Relaxed structures from a DFT study of gaseous C2HCl3; name: trichloroethylene

They can include metastable forms and fragments. An ion may have rearranged or come apart. Learned potentials proposed many of the starting structures.

The neutral form of the molecule with SMILES ClC=C(Cl)Cl (2 C, 3 Cl and 1 H atoms, singlet), relaxed in ωB97X-D3(BJ):
6
pbc="F F F"
Cl -1.793 -0.68 -0.954
C -0.67 -0.154 0.22
C 0.588 0.159 -0.06
Cl 1.267 0.082 -1.623
Cl 1.651 0.68 1.185
H -1.044 -0.086 1.232

The cation of the molecule with SMILES ClC=C(Cl)Cl (2 C, 3 Cl and 1 H atoms, charge +1, doublet), relaxed in ωB97X-D3(BJ):
6
pbc="F F F"
Cl -1.714 0.046 1.206
C -0.618 -0.413 0.08
C 0.579 0.292 -0.153
Cl 0.979 1.653 0.698
Cl 1.606 -0.278 -1.324
H -0.831 -1.301 -0.508

The anion of the molecule with SMILES ClC=C(Cl)Cl (2 C, 3 Cl and 1 H atoms, charge -1, doublet), relaxed in ωB97X-D3(BJ):
6
pbc="F F F"
Cl -1.434 -1.449 -1.051
C -0.659 -0.263 0.009
C 0.58 0.16 -0.1
Cl 1.689 -0.36 -1.297
Cl 1.14 1.815 1.652
H -1.316 0.098 0.786

The neutral form of the molecule with SMILES [CH]=C(Cl)Cl (2 C, 2 Cl and 1 H atoms, doublet), relaxed in ωB97X-D3(BJ):
5
pbc="F F F"
C -0.694 -0.713 0.045
C 0.33 0.085 0.043
Cl 1.917 -0.414 0.483
Cl 0.197 1.755 -0.408
H -1.75 -0.712 -0.163

The cation of the molecule with SMILES [CH]=C(Cl)Cl (2 C, 2 Cl and 1 H atoms, charge +1, singlet), relaxed in ωB97X-D3(BJ):
5
pbc="F F F"
C 0.304 0.463 -0.024
C -0.304 -0.645 0.231
Cl 0.021 1.315 -1.457
Cl -1.035 -1.982 0.539
H 1.015 0.848 0.711

The anion of the molecule with SMILES [CH]=C(Cl)Cl (2 C, 2 Cl and 1 H atoms, charge -1, singlet), relaxed in ωB97X-D3(BJ):
5
pbc="F F F"
C -0.874 -1.528 0.198
C -0.283 -0.491 0.063
Cl 0.526 0.927 -0.121
Cl 2.028 3.539 -0.458
H -1.397 -2.447 0.318

The neutral form of the molecule with SMILES Cl/[C]=C/Cl (2 C, 2 Cl and 1 H atoms, doublet), relaxed in ωB97X-D3(BJ):
5
pbc="F F F"
Cl 1.744 -1.322 0.223
C 0.9 0.051 -0.146
C -0.349 0.437 -0.106
Cl -1.633 -0.592 0.444
H -0.661 1.425 -0.414

The anion of the molecule with SMILES Cl/[C]=C/Cl (2 C, 2 Cl and 1 H atoms, charge -1, singlet), relaxed in ωB97X-D3(BJ):
5
pbc="F F F"
Cl 2.797 -0.829 -0.179
C 1.218 -0.36 -0.079
C 0.069 -0.02 -0.007
Cl -3.102 0.918 0.204
H -0.982 0.291 0.06
